Relaxed surfaces of Ba4Bi2O (I4/mmm)

Miller indices refer to the conventional cell with roughly a = 5.3 Å, c = 18.3 Å. A slab's termination, or an adsorbate's site, needn't be the most stable one. Unless it was free, the lattice is the bulk crystal's, which may come from another functional.

A (103) slab (32 Ba, 16 Bi and 8 O atoms), relaxed in r2SCAN+rVV10 with the first 22 atoms held:
56
Lattice="10.5702 0 0 -2.6425 12.1727 0 0 0 31.8424" pbc="T T F"
Bi 2.643 0.22 13.577
Bi 7.928 0.22 13.577
Ba 0 8.731 13.916
O 2.643 8.731 13.916
Ba 5.285 8.731 13.916
O 7.928 8.731 13.916
Bi 0 5.068 14.255
Bi 5.285 5.068 14.255
Ba 2.643 2.915 15.889
Ba 7.928 2.915 15.889
Ba 2.643 7.01 15.921
Ba 7.928 7.01 15.921
Ba 2.643 11.105 15.953
Ba 7.928 11.105 15.953
Bi 0 8.951 17.587
Bi 5.285 8.951 17.587
Ba 0 5.289 17.927
O 2.643 5.289 17.927
Ba 5.285 5.289 17.927
O 7.928 5.289 17.927
Bi 0 1.626 18.266
Bi 5.285 1.626 18.266
Ba 0.001 1.757 8.143
Ba 5.291 5.529 8.494
Ba -0.003 5.895 8.455
Bi 2.535 3.681 9.445
Bi 8.039 3.68 9.46
Ba 7.637 0.045 9.825
Ba 2.928 0.062 9.871
O -0.009 0.44 10.051
Bi 5.281 8.419 10.283
O 5.296 0.282 10.421
Bi 0.003 8.561 10.354
Ba 7.903 10.459 11.683
Ba 2.669 10.314 11.889
Ba -0.01 2.258 12.025
Ba 5.299 2.294 11.982
Ba 2.636 6.329 11.992
Ba 7.934 6.41 12.01
Ba 2.637 7.609 19.833
Ba 0.01 11.762 19.818
Ba 7.934 7.69 19.85
Ba 5.271 11.726 19.86
Ba 7.902 3.706 19.953
Ba 2.667 3.56 20.159
O 7.917 1.565 21.421
Bi -0.003 5.458 21.489
Bi 5.289 5.6 21.56
O 2.652 1.407 21.791
Ba -0.285 1.784 21.971
Ba 5.576 1.801 22.017
Bi 2.531 10.34 22.383
Bi 8.036 10.339 22.397
Ba 5.279 8.491 23.348
Ba 0.003 8.125 23.388
Ba 2.642 0.09 23.7

A (101) slab (12 Ba, 6 Bi and 3 O atoms), relaxed in r2SCAN+rVV10 with the first 10 atoms held:
21
Lattice="5.2851 0 0 -2.6425 9.6078 0 0 0 30.1833" pbc="T T F"
Ba 2.643 5.146 12.121
Ba 0 8.154 12.981
O 2.643 8.154 12.981
Ba 0 1.554 13.842
Bi 0 4.968 14.818
Ba 2.643 7.427 15.522
Bi 2.643 0.279 16.225
Ba 2.643 3.693 17.202
Ba 0 6.701 18.063
O 2.643 6.701 18.063
Ba 0 9.534 7.914
O 0 0.584 8.175
Ba 0 2.872 9.122
Bi 0 6.426 9.77
Ba 2.643 8.697 10.365
Bi 2.643 1.69 11.144
Ba 0 0.145 18.773
Bi 0 3.6 19.992
Ba 2.643 6.27 20.702
Bi 0 8.568 21.016
Ba 2.643 2.138 21.775

A (213) slab (40 Ba, 20 Bi and 10 O atoms), relaxed in r2SCAN+rVV10 with the first 24 atoms held:
70
Lattice="11.8178 0 0 -2.3636 19.7886 0 0 0 26.8331" pbc="T T F"
Bi 10.636 3.659 11.397
Bi 9.454 13.553 11.397
Ba 4.727 1.27 12.313
Ba 2.364 4.614 12.296
Ba 5.909 7.821 12.331
Ba 3.545 11.165 12.313
Ba 1.182 14.509 12.296
Ba 4.727 17.715 12.331
Bi 9.454 8.776 13.23
Bi 8.272 18.671 13.23
O 2.364 1.694 13.417
Ba 8.272 1.694 13.417
O 1.182 11.588 13.417
Ba 7.091 11.588 13.417
Bi 5.909 4.506 13.603
Bi 4.727 14.4 13.603
Ba 0 2.117 14.52
Ba 9.454 5.461 14.502
Ba 1.182 8.667 14.538
Ba -1.182 12.012 14.52
Ba 8.272 15.356 14.502
Ba 0 18.562 14.538
Bi 4.727 9.623 15.437
Bi 3.545 19.518 15.437
Ba -0.452 19.675 7.871
Ba 2.775 15.901 8.204
Ba 3.744 5.982 8.383
Bi 6.882 7.17 8.903
Bi 5.9 17.1 8.932
Ba 6.02 0.097 9.037
Ba 4.613 9.994 9.07
Bi 3.633 2.694 9.155
O -2.218 19.379 9.28
Bi 2.643 12.876 9.358
O 10.465 9.42 9.588
Ba 8.343 10.339 9.726
Ba 9.648 0.431 9.934
Ba 10.558 7.121 10.116
Ba 9.336 16.952 10.235
Ba 7.149 3.932 10.355
Ba 5.976 13.741 10.362
Bi 1.197 17.869 10.699
Ba 0.129 10.811 10.84
O 7.149 1.002 10.99
Bi 2.43 7.927 11.004
O 5.876 10.978 11.007
Ba 1.192 0.997 11.273
Ba 2.354 12.285 15.56
O 9.487 2.304 15.827
Bi 1.116 5.355 15.829
O 8.214 12.28 15.843
Ba 3.416 2.471 15.993
Bi -0.016 15.202 16.134
Ba 8.214 9.35 16.478
Ba 7.024 19.33 16.472
Ba 3.663 16.118 16.598
Ba 4.806 6.161 16.717
Ba 5.715 12.851 16.899
Ba 7.02 2.942 17.107
O 4.898 3.862 17.245
Bi 0.903 0.406 17.475
O 3.399 13.691 17.554
Bi -0.088 10.588 17.678
Ba 10.75 3.288 17.763
Ba 9.343 13.185 17.796
Bi 8.481 6.112 17.931
Bi 7.099 15.971 17.902
Ba -0.199 7.3 18.45
Ba -1.593 17.17 18.629
Ba 1.634 13.396 18.962

A (112) slab (32 Ba, 16 Bi and 8 O atoms), relaxed in r2SCAN+rVV10 with the first 26 atoms held:
56
Lattice="9.9646 0 0 0 14.9485 0 0 0 29.6574" pbc="T T F"
Bi 0.97 0 12.324
Bi 0.97 7.474 12.324
Ba 1.498 3.737 12.538
Ba 1.498 11.211 12.538
Ba 7.862 1.869 13.097
Ba 7.862 5.606 13.097
Ba 7.862 9.343 13.097
Ba 7.862 13.08 13.097
Ba 4.261 0 13.655
Ba 4.261 7.474 13.655
Bi 4.79 3.737 13.869
Bi 4.79 11.211 13.869
O 7.161 0 14.829
O 7.161 7.474 14.829
Bi 9.533 3.737 15.788
Bi 9.533 11.211 15.788
Ba 0.097 0 16.002
Ba 0.097 7.474 16.002
Ba 6.461 1.869 16.561
Ba 6.461 5.606 16.561
Ba 6.461 9.343 16.561
Ba 6.461 13.08 16.561
Ba 2.86 3.737 17.12
Ba 2.86 11.211 17.12
Bi 3.388 0 17.334
Bi 3.388 7.474 17.334
O 0.521 0 8.529
Ba 2.848 0 9.03
Bi 2.317 3.946 9.064
Bi 2.317 11.002 9.064
Ba 9.337 1.868 9.317
Ba 3.126 7.474 9.308
Ba 9.337 13.08 9.317
Ba 9.251 5.529 9.703
Ba 9.251 9.419 9.703
Ba 5.53 3.647 10.409
Bi 6.317 7.474 10.433
Ba 5.53 11.302 10.409
Bi 6.247 0 10.454
O 8.401 3.832 11.192
O 8.401 11.116 11.192
O 5.922 3.642 18.465
O 5.922 11.306 18.465
Bi 8.006 0 19.225
Ba 8.793 3.827 19.248
Bi 8.076 7.474 19.204
Ba 8.793 11.121 19.248
Ba 5.072 1.945 19.955
Ba 5.072 13.004 19.955
Ba 1.232 0 20.35
Ba 4.986 5.606 20.34
Ba 4.986 9.343 20.34
Bi 2.041 3.528 20.594
Ba 1.51 7.474 20.627
Bi 2.041 11.421 20.594
O 3.837 7.474 21.129

A (316) slab (56 Ba, 28 Bi and 14 O atoms), relaxed in r2SCAN+rVV10 with the first 32 atoms held:
98
Lattice="14.5266 0 0 5.9793 24.1843 0 0 0 26.082" pbc="T T F"
Ba 13.084 4.399 11.572
Ba 7.316 10.445 11.572
Ba 16.074 16.491 11.572
Ba 10.306 22.537 11.572
Bi 12.9 0.758 12.058
Bi 15.89 12.85 12.058
O 2.884 0.442 12.307
Ba 1.989 6.518 12.283
Ba 6.769 6.458 12.33
O 5.874 12.534 12.307
Ba 4.979 18.61 12.283
Ba 9.758 18.55 12.33
Bi 7.395 0.126 12.555
Bi 10.385 12.218 12.555
Ba 1.442 2.531 13.041
Ba 10.2 8.577 13.041
Ba 4.432 14.623 13.041
Ba 13.19 20.669 13.041
Bi 10.016 4.936 13.527
Bi 13.005 17.028 13.527
O 14.527 4.62 13.775
Ba 3.885 10.636 13.799
Ba 13.632 10.696 13.752
O 17.516 16.712 13.775
Ba 6.874 22.728 13.799
Ba 16.621 22.788 13.752
Bi 4.511 4.304 14.024
Bi 7.501 16.396 14.024
Ba 4.326 0.663 14.51
Ba 13.084 6.709 14.51
Ba 7.316 12.755 14.51
Ba 16.074 18.801 14.51
Ba 3.986 5.782 8.349
Bi 10.873 23.857 8.313
Bi 7.763 11.791 8.358
Ba 15.94 14.724 8.417
Ba 6.984 17.864 8.401
O 13.873 0.073 8.531
Ba 13.097 2.312 8.497
Ba 7.292 8.367 8.59
Ba 10.304 20.462 8.564
Bi 7.117 4.783 9.236
Bi 10.17 16.855 9.174
Ba 10.639 10.324 9.627
Bi 4.518 15.92 9.638
O 14.419 15.926 9.647
Ba 13.694 22.388 9.645
Ba 18.842 22.394 9.586
Ba 1.581 0.222 9.673
O 11.368 3.839 9.765
Bi 1.64 3.898 9.752
Ba 10.313 6.082 9.774
Ba 15.666 10.063 9.918
Ba 13.298 18.278 9.861
Ba 4.734 12.397 9.977
O 9.006 8.546 10.514
Bi 4.265 8.675 10.522
O 12.037 20.601 10.489
Bi 7.329 20.692 10.527
Ba 4.942 2.257 10.71
Ba 8.048 14.459 10.748
Ba 9.649 2.491 10.93
Ba 12.591 14.63 10.918
Bi 13.216 8.094 11.116
Bi 16.234 20.189 11.107
Bi 7.184 9.06 14.966
Bi 10.146 21.149 14.975
Ba 7.81 2.524 15.164
Ba 10.751 14.663 15.152
Ba 12.353 2.695 15.334
Ba 15.459 14.897 15.372
Bi 16.135 8.479 15.56
O 11.395 8.607 15.568
Bi 19.051 20.647 15.555
O 14.343 20.737 15.593
Ba 15.667 4.757 16.105
Ba 4.735 7.091 16.164
Ba 13.082 23.06 16.221
Ba 10.088 11.072 16.308
Bi 4.234 13.256 16.33
O 9.033 13.315 16.317
Bi 1.356 1.234 16.445
O 5.982 1.228 16.435
Ba 4.293 16.932 16.409
Ba 12.685 18.95 16.437
Ba 9.761 6.83 16.455
Ba 7.538 18.944 16.496
Bi 13.284 12.371 16.846
Bi 10.23 0.299 16.908
Ba 13.108 8.786 17.492
Ba 16.076 20.876 17.518
Ba 7.303 14.842 17.585
O 6.527 17.081 17.551
Ba 4.46 2.43 17.665
Bi 12.638 5.363 17.724
Ba 16.414 11.372 17.733
Ba 19.395 23.474 17.681
Bi 15.507 17.481 17.769

A (101) slab (24 Ba, 12 Bi and 6 O atoms), relaxed in r2SCAN+rVV10 with the first 22 atoms held:
42
Lattice="5.2851 0 0 0 19.2157 0 0 0 31.0438" pbc="T T F"
Ba 2.643 5.146 12.121
Ba 0 14.754 12.121
Ba 0 8.154 12.981
O 2.643 8.154 12.981
O 0 17.762 12.981
Ba 2.643 17.762 12.981
Ba 0 1.554 13.842
Ba 2.643 11.162 13.842
Bi 0 4.968 14.818
Bi 2.643 14.576 14.818
Ba 2.643 7.427 15.522
Ba 0 17.035 15.522
Bi 2.643 0.279 16.225
Bi 0 9.887 16.225
Ba 2.643 3.693 17.202
Ba 0 13.301 17.202
Ba 0 6.701 18.063
O 2.643 6.701 18.063
O 0 16.308 18.063
Ba 2.643 16.308 18.063
Ba 0 0.101 18.923
Ba 2.643 9.708 18.923
Ba 2.643 19.155 7.88
O 0 0.551 8.158
Ba 0 2.882 9.116
Ba 2.643 12.76 9.245
Bi 2.643 16.046 9.754
Bi 0 6.308 9.978
Ba 2.643 8.582 10.301
Ba 0 18.343 10.367
Bi 0 11.323 11.026
Bi 2.643 1.645 11.115
Bi 0 3.602 19.928
Bi 2.643 13.14 20.018
Ba 2.643 6.119 20.677
Ba 0 15.88 20.742
Bi 2.643 18.155 21.066
Bi 0 8.416 21.29
Ba 0 11.703 21.799
Ba 2.643 2.365 21.928
O 2.643 4.696 22.886
Ba 0 5.308 23.164

A (103) slab (32 Ba, 16 Bi and 8 O atoms), relaxed in r2SCAN+rVV10 with the first 22 atoms held:
56
Lattice="10.5702 0 0 -2.6425 12.1727 0 0 0 31.9066" pbc="T T F"
Bi 0 2.067 13.609
Bi 5.285 2.067 13.609
O 0 10.577 13.948
Ba 2.643 10.577 13.948
O 5.285 10.577 13.948
Ba 7.928 10.577 13.948
Bi 2.643 6.915 14.287
Bi 7.928 6.915 14.287
Ba 0 4.762 15.921
Ba 5.285 4.762 15.921
Ba 2.643 0.779 15.985
Ba 7.928 0.779 15.985
Ba 0 8.856 15.953
Ba 5.285 8.856 15.953
Bi 2.643 10.798 17.619
Bi 7.928 10.798 17.619
O 0 7.135 17.959
Ba 2.643 7.135 17.959
O 5.285 7.135 17.959
Ba 7.928 7.135 17.959
Bi 2.643 3.473 18.298
Bi 7.928 3.473 18.298
Ba 7.947 4.112 8.316
Ba -0.082 11.215 8.392
Ba 2.754 7.163 8.523
O 2.665 1.095 9.594
Bi 0.153 5.389 9.722
Ba 5.133 1.85 9.834
Bi 5.211 5.335 9.831
Ba 0.155 1.88 9.871
O 7.951 2.333 9.997
Bi 2.621 10.209 10.282
Bi 7.923 10.36 10.386
Ba 7.925 0.095 11.718
Ba -0.131 8.125 11.908
Ba 5.428 8.187 11.899
Ba 2.635 0.092 12.053
Ba 7.933 4.097 12.079
Ba 2.646 4.306 12.156
Ba 5.281 1.234 19.751
Ba -0.005 1.444 19.828
Ba 5.292 5.449 19.853
Ba -0.142 9.526 20.008
Ba 5.416 9.588 19.998
Ba 0.003 5.445 20.188
Bi 7.933 7.353 21.521
Bi 2.664 7.504 21.625
O -0.023 3.208 21.91
Ba 7.773 3.66 22.035
Bi 2.717 0.206 22.075
Ba 2.794 3.69 22.073
Bi 7.774 0.151 22.185
O 5.263 4.446 22.313
Ba 2.531 10.55 23.384
Ba 5.367 6.498 23.514
Ba -0.02 1.428 23.591

A (215) slab (48 Ba, 24 Bi and 12 O atoms), relaxed in r2SCAN+rVV10 with the first 30 atoms held:
84
Lattice="12.4562 0 0 -1.2441 20.807 0 0 0 27.7463" pbc="T T F"
Ba 5.045 5.336 11.882
Ba 10.652 15.739 11.882
Bi 7.503 2.669 12.495
Bi 0.653 13.073 12.495
Ba 1.044 4.807 12.572
Ba 6.65 15.211 12.572
Ba 3.924 1.913 12.878
O 6.727 7.114 12.878
Ba 9.53 12.316 12.878
O -0.123 17.518 12.878
Ba -0.045 9.422 13.183
Ba 5.561 19.825 13.183
Bi 0.345 1.156 13.261
Bi 5.951 11.56 13.261
Ba 8.409 8.893 13.873
Ba 1.559 19.297 13.873
Bi 10.867 6.226 14.486
Bi 4.017 16.63 14.486
Ba 4.407 8.365 14.563
Ba 10.013 18.768 14.563
O 4.485 0.268 14.869
Ba 7.288 5.47 14.869
O 10.091 10.672 14.869
Ba 0.438 15.873 14.869
Ba 10.168 2.575 15.174
Ba 3.318 12.979 15.174
Bi 3.709 4.714 15.252
Bi 9.315 15.117 15.252
Ba 6.167 2.047 15.864
Ba -0.684 12.45 15.864
Ba 10.101 19.274 7.78
Bi 6.492 5.546 8.608
Bi -0.548 16.338 8.552
Ba 3.071 5.268 8.825
Ba 8.514 15.509 8.872
Ba 5.246 18.151 8.92
Ba -0.204 7.758 9.026
O 12.173 0.046 9.231
Bi 11.952 4.408 9.385
Bi 5.046 14.818 9.4
Ba 5.768 2.346 9.497
O 5.444 10.617 9.549
Ba 7.25 12.016 9.468
Ba 11.392 12.837 9.49
Ba 1.644 1.695 9.638
O 3.609 3.372 10.488
Ba 6.175 8.524 10.491
Bi 9.864 9.602 10.544
O 9.328 13.84 10.534
Ba 3.557 11.546 10.613
Bi 2.961 19.961 10.565
Ba 10.413 1.31 10.67
Bi 8.166 18.435 10.905
Ba -0.491 19.076 10.879
Ba 9.032 5.721 11.047
Ba 2.241 16.109 11.115
Bi 2.532 7.92 11.253
Bi 7.436 20.269 16.494
Ba 7.727 12.081 16.631
Ba 2.18 1.661 16.7
Bi 1.802 9.755 16.841
Ba 10.459 9.113 16.867
Ba 0.8 6.073 17.077
Ba 6.411 16.644 17.133
Bi 7.007 8.229 17.181
O 0.64 14.35 17.212
Bi 0.104 18.587 17.202
O 7.603 4.01 17.259
Ba 3.793 19.665 17.256
Ba 9.568 5.688 18.108
Ba 5.445 5.037 18.249
O 4.524 17.573 18.198
Bi 4.922 13.372 18.346
Ba 11.032 15.352 18.256
Ba 2.718 16.173 18.279
Bi 11.716 2.974 18.362
O 11.495 7.337 18.515
Ba 10.172 20.431 18.72
Ba 4.722 10.039 18.826
Ba 8.141 2.114 18.921
Ba 1.454 12.681 18.875
Bi 4.72 1.837 19.138
Bi 10.516 11.851 19.194
Ba -0.133 8.916 19.967

A (312) slab (28 Ba, 14 Bi and 7 O atoms), relaxed in r2SCAN+rVV10 with the first 18 atoms held:
49
Lattice="9.9646 0 0 4.3583 15.7446 0 0 0 26.8567" pbc="T T F"
Ba 6.461 6.736 11.556
Ba 13.622 14.608 11.556
Ba 11.423 11.164 11.821
Bi 4.79 3.48 11.923
O 4.358 12.196 12.378
Bi 9.533 5.169 12.834
Ba 7.258 13.229 12.935
Ba 7.862 1.913 13.201
Ba 5.059 9.785 13.201
Ba 2.86 6.341 13.466
Bi 10.55 14.401 13.567
O 5.76 7.373 14.023
Bi 0.97 0.345 14.478
Ba 8.66 8.406 14.58
Ba 6.461 4.962 14.845
Ba 3.658 12.834 14.845
Ba 4.261 1.517 15.111
Bi 11.951 9.578 15.212
Bi 10.808 3.957 8.083
Ba 6.372 8.008 8.065
Ba 9.592 0.57 8.23
Ba 8.829 12.403 8.278
Bi 11.951 13.325 8.748
Ba 4.063 4.957 8.869
O 6.469 5.924 9.012
Bi 6.774 14.775 9.699
Ba 7.882 3.773 9.768
Ba 10.354 7.015 9.84
Ba 4.874 11.645 9.869
Bi 3.521 8.333 10.177
Ba 5.777 0.238 10.399
O 8.388 1.248 10.489
Bi 8.105 9.884 10.652
Ba 1.547 2.321 11.346
O 7.267 2.512 15.778
Ba 10.036 3.629 16.043
Bi 6.703 11.249 15.991
Ba 9.84 12.494 16.541
Bi 3.389 4.707 16.586
Ba 7.887 0.024 16.704
Ba 5.247 7.936 16.833
O 13.584 13.601 17.249
Bi 8.294 6.236 17.539
Ba 5.995 14.42 17.526
Ba 6.166 3.271 18.117
Ba 11.638 7.395 18.16
Bi 9.24 15.568 18.227
Ba 3.723 11.151 18.329
O 3.592 8.815 18.459

A (312) slab (56 Ba, 28 Bi and 14 O atoms), relaxed in r2SCAN+rVV10 with the first 40 atoms held:
98
Lattice="16.3367 0 0 -5.3168 19.2069 0 0 0 27.3121" pbc="T T F"
Bi 13.415 7.07 11.645
Bi 10.757 16.673 11.645
Ba 6.898 1.809 11.746
Ba 4.24 11.412 11.746
Ba 2.992 3.01 12.011
Ba 9.831 7.811 12.011
Ba 0.334 12.613 12.011
Ba 7.173 17.415 12.011
Ba -0.914 4.21 12.277
Ba -3.572 13.814 12.277
Bi 6.248 8.553 12.378
Bi 3.589 18.156 12.378
O 0.855 1.691 12.834
O -1.803 11.294 12.834
Bi 9.141 4.432 13.289
Bi 6.482 14.036 13.289
Ba -0.035 8.775 13.391
Ba -2.693 18.378 13.391
Ba 15.054 0.372 13.656
Ba 5.557 5.174 13.656
Ba 12.396 9.976 13.656
Ba 2.898 14.777 13.656
Ba 11.148 1.573 13.921
Ba 8.49 11.176 13.921
Bi 1.973 5.915 14.023
Bi -0.685 15.519 14.023
O 10.259 8.657 14.478
O 7.6 18.26 14.478
Bi 4.866 1.795 14.934
Bi 2.208 11.398 14.934
Ba 12.028 6.137 15.035
Ba 9.369 15.741 15.035
Ba 1.282 2.536 15.301
Ba 8.121 7.338 15.301
Ba -1.376 12.14 15.301
Ba 5.463 16.942 15.301
Ba 4.215 8.539 15.566
Ba 1.557 18.142 15.566
Bi 14.035 3.278 15.667
Bi 11.377 12.881 15.667
O 11.081 18.399 8.376
Ba 8.785 17.865 8.545
Bi 8.373 2.867 8.587
Ba 11.151 8.234 8.63
Bi 5.721 12.475 8.579
Ba 4.744 3.155 8.689
Ba 2.067 12.75 8.727
Ba -3.409 16.908 8.701
Ba -0.506 7.048 8.899
Bi 1.358 4.394 9.225
Ba 7.528 9.663 9.311
Bi -1.37 13.945 9.266
Ba 5.009 19.201 9.312
O 9.15 7.571 9.474
O 6.432 17.151 9.6
Ba 0.447 1.005 10.009
Bi 4.048 0.124 10.234
Ba 7.373 5.654 10.197
Bi 1.316 9.638 10.182
Ba 4.718 15.275 10.19
Ba 11.156 4.164 10.334
Ba -2.179 10.714 10.327
Ba 8.522 13.821 10.35
Bi 10.586 11.07 10.649
Bi 13.234 1.542 10.79
Ba 0.612 16.431 10.825
Ba 3.407 6.778 10.853
O 5.126 4.482 11.003
O 2.511 13.893 11.044
O 5.987 5.865 16.309
O 3.286 15.662 16.268
Ba 7.707 3.57 16.459
Bi -2.121 8.806 16.522
Ba 5.185 13.123 16.487
Bi -4.789 18.485 16.663
Ba -0.042 6.184 16.978
Ba -2.725 15.734 16.962
Ba 7.976 18.841 16.985
Bi 9.798 0.71 17.13
Ba 3.741 4.693 17.115
Bi 7.066 10.224 17.078
Ba 1.078 14.279 17.122
Ba 10.667 9.343 17.303
O -0.636 12.403 17.712
O 1.964 2.776 17.838
Ba 3.585 0.685 18.001
Ba 0.788 10.353 18
Bi 7.166 15.609 18.046
Bi 9.756 5.954 18.088
Ba 11.619 3.3 18.413
Ba 6.37 7.193 18.623
Ba 9.206 12.646 18.611
Ba 3.73 16.805 18.585
Ba -0.037 2.114 18.682
Bi 2.74 7.481 18.725
Bi 0.076 17.079 18.733
Ba -2.989 11.689 18.767
O 11.052 11.156 18.936
